Relaxed structures: Fd-3m MgCu2(100) on Fm-3m BaO(100)

5 cells of MgCu2(100) on 8 of BaO(100), with [031] along [001]; the film is strained by +0.5% and +0.5% in the plane and −0.4% along its normal. The learned potential PET-MAD placed the film on the substrate, for up to three pairs of terminations. DFT then relaxed up to 6 Å on each side of the interface, with the rest of the substrate held and the rest of the film rigid, and the same atoms of each slab alone.

The interface (56 Ba, 70 Cu, 35 Mg and 56 O atoms), relaxed in r2SCAN+rVV10:
217
Lattice="7.8013 7.8013 0 -7.8013 7.8013 0 0 0 43.2" pbc="T T F"
Ba -0.001 3.9 6.636
Ba 3.9 3.899 6.636
Ba -3.901 7.8 6.636
Ba -0.001 7.8 6.636
Ba 3.9 7.8 6.636
Ba 7.801 7.8 6.636
Ba 0 11.701 6.636
Ba 3.9 11.701 6.636
O -1.955 5.843 6.774
O 1.946 5.843 6.774
O -5.856 9.743 6.774
O -1.955 9.743 6.774
O 1.945 9.743 6.774
O 5.846 9.743 6.774
O -1.955 13.644 6.774
O 1.946 13.644 6.774
O -0.007 3.905 9.307
O 3.893 3.905 9.307
O -3.908 7.806 9.307
O -0.007 7.806 9.307
O 3.893 7.806 9.307
O 7.794 7.806 9.307
O -0.007 11.706 9.307
O 3.893 11.706 9.307
Ba -1.947 1.954 9.366
Ba 1.953 1.954 9.366
Ba -5.848 5.855 9.366
Ba -1.947 5.855 9.366
Ba 1.953 5.855 9.366
Ba 5.854 5.855 9.366
Ba -1.947 9.755 9.366
Ba 1.953 9.755 9.366
Ba 0 0 12.146
O -1.95 1.95 12.146
O 1.95 1.95 12.146
Ba -3.901 3.901 12.146
Ba 0 3.901 12.146
Ba 3.901 3.901 12.146
O -5.851 5.851 12.146
O -1.95 5.851 12.146
O 1.95 5.851 12.146
O 5.851 5.851 12.146
Ba -3.901 7.801 12.146
Ba 0 7.801 12.146
Ba 3.901 7.801 12.146
O -1.95 9.752 12.146
O 1.95 9.752 12.146
Ba 0 11.702 12.146
O 0 0 14.904
Ba -1.95 1.95 14.904
Ba 1.95 1.95 14.904
O -3.901 3.901 14.904
O 0 3.901 14.904
O 3.901 3.901 14.904
Ba -5.851 5.851 14.904
Ba -1.95 5.851 14.904
Ba 1.95 5.851 14.904
Ba 5.851 5.851 14.904
O -3.901 7.801 14.904
O 0 7.801 14.904
O 3.901 7.801 14.904
Ba -1.95 9.752 14.904
Ba 1.95 9.752 14.904
O 0 11.702 14.904
Ba 0 0 17.662
O -1.95 1.95 17.662
O 1.95 1.95 17.662
Ba -3.901 3.901 17.662
Ba 0 3.901 17.662
Ba 3.901 3.901 17.662
O -5.851 5.851 17.662
O -1.95 5.851 17.662
O 1.95 5.851 17.662
O 5.851 5.851 17.662
Ba -3.901 7.801 17.662
Ba 0 7.801 17.662
Ba 3.901 7.801 17.662
O -1.95 9.752 17.662
O 1.95 9.752 17.662
Ba 0 11.702 17.662
Ba 1.969 1.986 20.333
Ba -5.815 5.835 20.326
Ba 5.817 9.769 20.326
Ba -1.966 13.618 20.333
O 0.002 0 20.371
O -3.899 3.901 20.463
O 3.902 3.901 20.481
O -0.074 3.976 20.471
Ba 1.905 5.824 20.54
Ba -1.973 5.893 20.542
O 3.815 7.723 20.471
O -3.813 7.881 20.471
Ba 1.976 9.712 20.543
Ba -1.903 9.78 20.541
O 0.077 11.628 20.471
O 0.002 7.802 20.619
O 1.873 2.006 22.835
O -5.783 5.946 22.821
O 5.792 9.655 22.821
O -1.867 13.6 22.835
Ba 0.001 0.001 22.914
Ba -3.897 3.903 23.165
Ba 3.902 3.901 23.171
Ba -0.109 3.6 23.311
Ba 4.195 7.701 23.299
Ba -4.192 7.902 23.299
Ba 0.115 12.006 23.311
Ba 0.004 7.802 23.383
O 1.77 5.581 23.476
O -2.183 6.002 23.482
O 2.191 9.607 23.481
O -1.763 10.024 23.473
Mg 1.762 5.399 25.43
Mg -2.432 6.048 25.439
Mg 2.442 9.562 25.438
Mg -1.753 10.206 25.427
Mg 0.008 0.007 26.157
Cu 5.84 5.928 26.507
Cu -5.826 9.689 26.506
Cu -0.424 2.73 26.609
Cu -2.684 3.551 26.554
Cu 3.596 6.771 26.604
Cu -3.584 8.84 26.605
Cu 2.698 12.061 26.553
Cu 0.439 12.885 26.608
Cu 1.135 7.565 26.677
Cu -1.123 8.046 26.678
Mg -5.281 6.907 27.284
Mg 5.294 8.706 27.282
Mg -3.893 11.708 27.254
Mg -0.607 5.397 27.498
Mg 0.618 10.217 27.496
Cu 1.258 3.533 28.195
Cu -3.482 5.062 28.242
Cu 3.495 10.551 28.242
Cu -1.244 12.081 28.195
Cu 2.005 5.88 28.254
Cu -2.715 7.365 28.302
Cu 2.729 8.248 28.3
Cu -1.991 9.734 28.253
Cu 0.418 1.24 28.355
Cu -0.403 14.375 28.355
Mg -1.555 3.105 29.147
Mg 4.699 6.262 29.103
Mg -4.684 9.352 29.103
Mg 1.569 12.508 29.147
Mg 0.007 7.807 29.201
Cu 2.761 4.304 29.97
Cu 0.424 5.05 29.996
Cu -1.922 5.828 29.993
Cu -4.285 6.612 29.992
Cu -6.615 7.418 29.988
Cu 6.629 8.196 29.988
Cu 4.299 9.001 29.991
Cu 1.936 9.785 29.992
Cu -0.41 10.563 29.995
Cu -2.747 11.309 29.97
Mg 0.808 2.358 30.847
Mg -3.894 3.906 30.829
Mg 2.365 7.027 30.833
Mg -2.351 8.586 30.833
Mg -0.794 13.255 30.847
Cu -1.943 1.956 31.725
Cu -1.163 4.296 31.725
Cu 4.297 5.076 31.725
Cu -5.844 5.856 31.725
Cu -0.383 6.637 31.725
Cu 5.078 7.417 31.725
Cu -5.064 8.197 31.725
Cu 0.397 8.977 31.725
Cu -4.284 10.537 31.725
Cu 1.177 11.317 31.725
Mg 1.568 4.685 32.558
Mg -3.113 6.245 32.558
Mg -7.793 7.806 32.558
Mg 3.128 9.366 32.558
Mg -1.552 10.926 32.558
Cu -0.384 2.735 33.431
Cu -2.72 3.515 33.433
Cu 3.521 6.635 33.433
Cu 1.177 7.416 33.431
Cu -1.16 8.195 33.433
Cu -3.504 8.976 33.431
Cu -5.841 9.756 33.433
Cu 2.737 12.096 33.431
Cu 0.401 12.876 33.433
Cu -1.944 13.657 33.431
Mg -0.773 5.463 34.264
Mg -5.454 7.023 34.264
Mg 5.468 8.583 34.264
Mg 0.787 10.143 34.264
Mg -3.893 11.704 34.264
Cu 0.398 1.179 35.125
Cu 1.173 3.509 35.129
Cu -3.508 5.069 35.129
Cu 1.958 5.859 35.125
Cu -2.723 7.42 35.125
Cu 2.733 8.19 35.129
Cu -1.948 9.75 35.129
Cu 3.518 10.54 35.125
Cu -1.163 12.1 35.125
Cu -0.387 14.431 35.129
Mg -1.552 3.123 36.061
Mg 4.689 6.244 36.061
Mg 0.009 7.804 36.061
Mg -4.672 9.364 36.061
Mg 1.569 12.485 36.061
Cu 2.786 4.278 36.718
Cu 0.352 5.092 36.722
Cu -1.895 5.839 36.718
Cu -4.329 6.652 36.722
Cu -6.576 7.399 36.718
Cu 6.593 8.212 36.722
Cu 4.346 8.959 36.718
Cu 1.912 9.772 36.722
Cu -0.335 10.519 36.718
Cu -2.769 11.333 36.722

The strained slab of Fd-3m MgCu2(100) alone (70 Cu and 35 Mg atoms), relaxed in r2SCAN+rVV10:
105
Lattice="7.8013 7.8013 0 -7.8013 7.8013 0 0 0 24" pbc="T T F"
Mg 0.009 0.011 6.515
Mg 1.566 4.692 6.514
Mg -3.112 6.25 6.514
Mg 3.13 9.372 6.514
Mg -1.55 10.932 6.514
Cu -0.407 2.748 7.296
Cu -2.694 3.516 7.295
Cu 5.835 5.867 7.295
Cu 3.547 6.636 7.294
Cu 1.154 7.428 7.295
Cu -1.133 8.197 7.294
Cu -3.527 8.987 7.295
Cu -5.814 9.757 7.295
Cu 2.714 12.108 7.296
Cu 0.427 12.878 7.294
Mg 3.91 3.911 8.152
Mg -0.772 5.472 8.155
Mg -5.451 7.032 8.155
Mg 5.47 8.591 8.155
Mg 0.79 10.152 8.154
Cu 0.399 1.185 8.996
Cu 1.183 3.517 8.997
Cu -3.499 5.078 8.997
Cu 1.96 5.865 8.996
Cu -2.72 7.425 8.995
Cu 2.743 8.198 8.997
Cu -1.939 9.759 8.996
Cu 3.52 10.546 8.996
Cu -1.161 12.106 8.996
Cu -0.378 14.439 8.997
Mg -1.549 3.131 9.866
Mg 4.692 6.25 9.866
Mg 0.011 7.811 9.866
Mg -4.669 9.372 9.866
Mg 1.571 12.492 9.866
Cu 2.745 4.306 10.716
Cu 0.399 5.077 10.717
Cu -1.936 5.866 10.717
Cu -4.281 6.638 10.717
Cu -6.617 7.426 10.716
Cu 6.64 8.198 10.717
Cu 4.305 8.986 10.717
Cu 1.959 9.758 10.717
Cu -0.376 10.547 10.716
Cu -2.721 11.318 10.717
Mg 0.792 2.351 11.566
Mg -3.889 3.912 11.567
Mg 2.352 7.032 11.567
Mg -2.328 8.592 11.567
Mg -0.768 13.273 11.567
Cu -1.939 1.962 12.446
Cu -1.158 4.302 12.446
Cu 4.302 5.082 12.446
Cu -5.839 5.863 12.446
Cu -0.378 6.643 12.446
Cu 5.083 7.423 12.446
Cu -5.059 8.203 12.446
Cu 0.402 8.983 12.446
Cu -4.279 10.543 12.446
Cu 1.182 11.323 12.446
Mg 1.573 4.691 13.279
Mg -3.108 6.251 13.279
Mg -7.788 7.812 13.279
Mg 3.133 9.372 13.279
Mg -1.547 10.932 13.279
Cu -0.379 2.741 14.152
Cu -2.715 3.521 14.154
Cu 5.862 5.862 14.152
Cu 3.526 6.641 14.154
Cu 1.182 7.422 14.152
Cu -1.155 8.201 14.154
Cu -3.499 8.982 14.152
Cu -5.836 9.762 14.154
Cu 2.742 12.103 14.152
Cu 0.405 12.882 14.154
Mg -0.768 5.469 14.985
Mg -5.449 7.029 14.985
Mg 5.473 8.589 14.985
Mg 0.792 10.149 14.985
Mg -3.888 11.71 14.985
Cu 0.403 1.185 15.846
Cu 1.178 3.515 15.85
Cu -3.503 5.075 15.85
Cu 1.963 5.865 15.846
Cu -2.718 7.426 15.846
Cu 2.738 8.196 15.85
Cu -1.943 9.756 15.85
Cu 3.523 10.546 15.846
Cu -1.158 12.107 15.846
Cu -0.382 14.437 15.85
Mg -1.546 3.129 16.782
Mg 4.694 6.25 16.782
Mg 0.014 7.81 16.782
Mg -4.667 9.37 16.782
Mg 1.574 12.491 16.782
Cu 2.791 4.284 17.439
Cu 0.357 5.098 17.443
Cu -1.89 5.845 17.439
Cu -4.324 6.658 17.443
Cu -6.571 7.405 17.439
Cu 6.598 8.218 17.443
Cu 4.351 8.965 17.439
Cu 1.917 9.778 17.443
Cu -0.33 10.525 17.439
Cu -2.764 11.339 17.443

The interface (56 Ba, 70 Cu, 35 Mg and 56 O atoms), relaxed in r2SCAN+rVV10:
217
Lattice="7.8013 7.8013 0 -7.8013 7.8013 0 0 0 43.2" pbc="T T F"
Ba -0.001 3.9 6.663
Ba 3.9 3.899 6.663
Ba -3.901 7.8 6.663
Ba -0.001 7.8 6.663
Ba 3.9 7.8 6.663
Ba 7.801 7.8 6.663
Ba 0 11.701 6.663
Ba 3.9 11.701 6.663
O -1.955 5.843 6.802
O 1.946 5.843 6.802
O -5.856 9.743 6.802
O -1.955 9.743 6.802
O 1.945 9.743 6.802
O 5.846 9.743 6.802
O -1.955 13.644 6.802
O 1.946 13.644 6.802
O -0.007 3.905 9.335
O 3.893 3.905 9.335
O -3.908 7.806 9.335
O -0.007 7.806 9.335
O 3.893 7.806 9.335
O 7.794 7.806 9.335
O -0.007 11.706 9.335
O 3.893 11.706 9.335
Ba -1.947 1.954 9.393
Ba 1.953 1.954 9.393
Ba -5.848 5.855 9.393
Ba -1.947 5.855 9.393
Ba 1.953 5.855 9.393
Ba 5.854 5.855 9.393
Ba -1.947 9.755 9.393
Ba 1.953 9.755 9.393
Ba 0 0 12.173
O -1.95 1.95 12.173
O 1.95 1.95 12.173
Ba -3.901 3.901 12.173
Ba 0 3.901 12.173
Ba 3.901 3.901 12.173
O -5.851 5.851 12.173
O -1.95 5.851 12.173
O 1.95 5.851 12.173
O 5.851 5.851 12.173
Ba -3.901 7.801 12.173
Ba 0 7.801 12.173
Ba 3.901 7.801 12.173
O -1.95 9.752 12.173
O 1.95 9.752 12.173
Ba 0 11.702 12.173
O 0 0 14.932
Ba -1.95 1.95 14.932
Ba 1.95 1.95 14.932
O -3.901 3.901 14.932
O 0 3.901 14.932
O 3.901 3.901 14.932
Ba -5.851 5.851 14.932
Ba -1.95 5.851 14.932
Ba 1.95 5.851 14.932
Ba 5.851 5.851 14.932
O -3.901 7.801 14.932
O 0 7.801 14.932
O 3.901 7.801 14.932
Ba -1.95 9.752 14.932
Ba 1.95 9.752 14.932
O 0 11.702 14.932
Ba 0 0 17.69
O -1.95 1.95 17.69
O 1.95 1.95 17.69
Ba -3.901 3.901 17.69
Ba 0 3.901 17.69
Ba 3.901 3.901 17.69
O -5.851 5.851 17.69
O -1.95 5.851 17.69
O 1.95 5.851 17.69
O 5.851 5.851 17.69
Ba -3.901 7.801 17.69
Ba 0 7.801 17.69
Ba 3.901 7.801 17.69
O -1.95 9.752 17.69
O 1.95 9.752 17.69
Ba 0 11.702 17.69
Ba 1.94 9.732 20.333
O -3.865 3.949 20.391
Ba -1.925 5.849 20.444
Ba 2.019 5.84 20.373
O -0.058 7.787 20.413
O 4.001 7.794 20.443
O 0.034 0.041 20.526
Ba -1.908 1.948 20.457
O 0.012 3.886 20.474
O -3.91 7.748 20.479
Ba -5.804 9.773 20.529
Ba -1.979 9.761 20.508
O -3.848 11.701 20.473
O -0.012 11.674 20.494
Ba -1.914 13.631 20.53
Ba 1.901 13.65 20.462
O 2.014 9.705 22.819
O 1.974 5.899 22.859
Ba 3.852 11.625 23.031
Ba 0.107 7.813 23.099
O -1.925 2.08 23.196
Ba 0.141 4.03 23.229
Ba -3.935 7.671 23.211
Ba 3.847 7.857 23.182
O -2.091 9.681 23.216
O 1.865 13.574 23.155
Ba -0.014 0.088 23.284
O -5.68 9.747 23.259
Ba 0.09 11.531 23.308
O -1.726 13.595 23.262
Ba 3.956 4.008 23.354
O -1.894 5.837 23.456
Cu -1.99 2.487 25.149
Cu 2.018 13.404 25.087
Cu -2.493 9.431 25.168
Cu -1.653 13.619 25.221
Cu -5.235 9.676 25.265
Mg -1.957 5.838 25.474
Cu 1.781 7.225 25.844
Cu 0.394 2.454 25.909
Cu -0.584 8.198 25.924
Cu -3.96 4.024 25.958
Cu 3.976 6.522 25.986
Mg 2.159 4.548 26.532
Mg -7.008 7.655 26.577
Mg 3.741 9.198 26.576
Mg -0.862 10.796 26.662
Cu -4.343 8.094 27.014
Cu -3.631 10.394 27.105
Cu -0.598 4.131 27.234
Cu 5.879 7.221 27.244
Cu 1.853 11.271 27.231
Cu -1.344 1.798 27.348
Cu -5.075 5.739 27.284
Cu 0.157 6.441 27.325
Cu -2.71 12.682 27.251
Cu 1.095 8.888 27.402
Mg -1.8 8.354 28.145
Mg 1.553 2.197 28.232
Mg -0.052 13.16 28.152
Mg -3.133 3.797 28.297
Mg 2.967 6.879 28.333
Cu 3.437 4.142 28.987
Cu 1.045 4.907 29.03
Cu -3.601 6.535 29.017
Cu -5.88 7.308 29.009
Cu 7.342 8.047 29.035
Cu 0.321 10.469 29.044
Cu -2.078 11.135 29.035
Cu -1.277 5.678 29.065
Cu 4.986 8.774 29.054
Cu 2.654 9.667 29.055
Mg -0.832 2.954 29.889
Mg 5.399 6.086 29.866
Mg 0.623 7.693 29.878
Mg -3.974 9.229 29.886
Mg 2.259 12.369 29.869
Cu 1.865 3.376 30.769
Cu -2.816 4.936 30.769
Cu 2.645 5.716 30.769
Cu -2.035 7.277 30.769
Cu 3.426 8.057 30.769
Cu -6.716 8.837 30.769
Cu -1.255 9.617 30.769
Cu 4.206 10.397 30.769
Cu -0.475 11.957 30.769
Cu 0.305 14.298 30.769
Mg -0.086 5.325 31.608
Mg -4.767 6.886 31.608
Mg 6.155 8.446 31.608
Mg 1.474 10.006 31.608
Mg -3.206 11.566 31.608
Cu 0.303 2.596 32.47
Cu -2.03 3.375 32.468
Cu 4.211 6.496 32.468
Cu 1.863 7.276 32.47
Cu -0.47 8.056 32.468
Cu -2.818 8.837 32.47
Cu -5.151 9.616 32.468
Cu 3.423 11.957 32.47
Cu 1.09 12.737 32.468
Cu -1.258 13.518 32.47
Mg 2.255 4.545 33.314
Mg -2.426 6.105 33.314
Mg -7.107 7.665 33.314
Mg 3.815 9.226 33.314
Mg -0.866 10.786 33.314
Cu -1.259 1.816 34.185
Cu -0.475 4.157 34.187
Cu -5.155 5.717 34.187
Cu 0.301 6.497 34.185
Cu 5.766 7.277 34.187
Cu -4.38 8.057 34.185
Cu 1.086 8.838 34.187
Cu -3.595 10.398 34.187
Cu 1.861 11.178 34.185
Cu -2.819 12.738 34.185
Mg 1.472 2.204 35.014
Mg -3.208 3.764 35.014
Mg 3.033 6.885 35.014
Mg -1.648 8.445 35.014
Mg -0.088 13.126 35.014
Cu 3.407 4.162 35.884
Cu 1.103 4.935 35.883
Cu -1.274 5.722 35.884
Cu -3.578 6.495 35.883
Cu -5.954 7.283 35.884
Cu 7.344 8.056 35.883
Cu 4.968 8.843 35.884
Cu 2.663 9.616 35.883
Cu 0.287 10.403 35.884
Cu -2.018 11.176 35.883
Mg -0.869 2.988 36.645
Mg 5.372 6.108 36.645
Mg 0.691 7.669 36.645
Mg -3.99 9.229 36.645
Mg 2.251 12.349 36.645

The strained slab of Fd-3m MgCu2(100) alone (70 Cu and 35 Mg atoms), relaxed in r2SCAN+rVV10:
105
Lattice="7.8013 7.8013 0 -7.8013 7.8013 0 0 0 24" pbc="T T F"
Cu 0.394 2.57 6.529
Cu -2.032 3.385 6.529
Cu 4.209 6.506 6.529
Cu 1.954 7.25 6.529
Cu -0.471 8.066 6.529
Cu -2.727 8.811 6.529
Cu -5.152 9.626 6.529
Cu 3.514 11.931 6.529
Cu 1.089 12.747 6.529
Cu -1.167 13.492 6.529
Mg 2.301 4.537 7.122
Mg -2.379 6.098 7.122
Mg -7.06 7.658 7.122
Mg 3.862 9.218 7.122
Mg -0.819 10.779 7.122
Cu -1.213 1.799 8.124
Cu -0.425 4.156 8.124
Cu -5.106 5.716 8.124
Cu 0.347 6.479 8.124
Cu 5.816 7.277 8.124
Cu -4.334 8.04 8.124
Cu 1.135 8.837 8.124
Cu -3.546 10.397 8.124
Cu 1.907 11.16 8.124
Cu -2.773 12.72 8.124
Mg 1.521 2.197 8.987
Mg -3.159 3.757 8.987
Mg 3.082 6.878 8.987
Mg -1.599 8.438 8.987
Mg -0.039 13.119 8.987
Cu 3.468 4.155 9.826
Cu 1.135 4.921 9.826
Cu -1.213 5.715 9.826
Cu -3.546 6.481 9.826
Cu -5.894 7.276 9.826
Cu 7.376 8.041 9.826
Cu 5.028 8.836 9.826
Cu 2.695 9.601 9.826
Cu 0.347 10.396 9.826
Cu -1.985 11.162 9.826
Mg -0.819 2.977 10.688
Mg 5.422 6.098 10.688
Mg 0.741 7.658 10.688
Mg -3.939 9.218 10.688
Mg 2.302 12.339 10.688
Cu 1.911 3.368 11.564
Cu -2.769 4.928 11.564
Cu 2.692 5.709 11.564
Cu -1.989 7.269 11.564
Cu 3.472 8.049 11.564
Cu -6.67 8.829 11.564
Cu -1.209 9.609 11.564
Cu 4.252 10.389 11.564
Cu -0.429 11.95 11.564
Cu 0.351 14.29 11.564
Mg -0.04 5.318 12.402
Mg -4.721 6.878 12.402
Mg 6.201 8.438 12.402
Mg 1.52 9.998 12.402
Mg -3.16 11.559 12.402
Cu 0.349 2.588 13.264
Cu -1.984 3.368 13.263
Cu 4.257 6.488 13.263
Cu 1.909 7.269 13.264
Cu -0.424 8.048 13.263
Cu -2.772 8.829 13.264
Cu -5.105 9.608 13.263
Cu 3.469 11.949 13.264
Cu 1.136 12.729 13.263
Cu -1.211 13.51 13.264
Mg 2.301 4.537 14.109
Mg -2.38 6.097 14.109
Mg -7.061 7.657 14.109
Mg 3.861 9.218 14.109
Mg -0.82 10.778 14.109
Cu -1.213 1.808 14.98
Cu -0.428 4.149 14.982
Cu -5.109 5.709 14.982
Cu 0.347 6.489 14.98
Cu 5.813 7.27 14.982
Cu -4.333 8.049 14.98
Cu 1.132 8.83 14.982
Cu -3.549 10.39 14.982
Cu 1.908 11.17 14.98
Cu -2.773 12.73 14.98
Mg 1.519 2.196 15.808
Mg -3.162 3.757 15.808
Mg 3.079 6.877 15.808
Mg -1.602 8.437 15.808
Mg -0.042 13.118 15.808
Cu 3.454 4.154 16.678
Cu 1.149 4.927 16.678
Cu -1.227 5.715 16.678
Cu -3.532 6.487 16.678
Cu -5.908 7.275 16.678
Cu 7.39 8.048 16.678
Cu 5.014 8.835 16.678
Cu 2.709 9.608 16.678
Cu 0.333 10.395 16.678
Cu -1.972 11.168 16.678
Mg -0.823 2.98 17.439
Mg 5.418 6.1 17.439
Mg 0.737 7.661 17.439
Mg -3.944 9.221 17.439
Mg 2.297 12.341 17.439
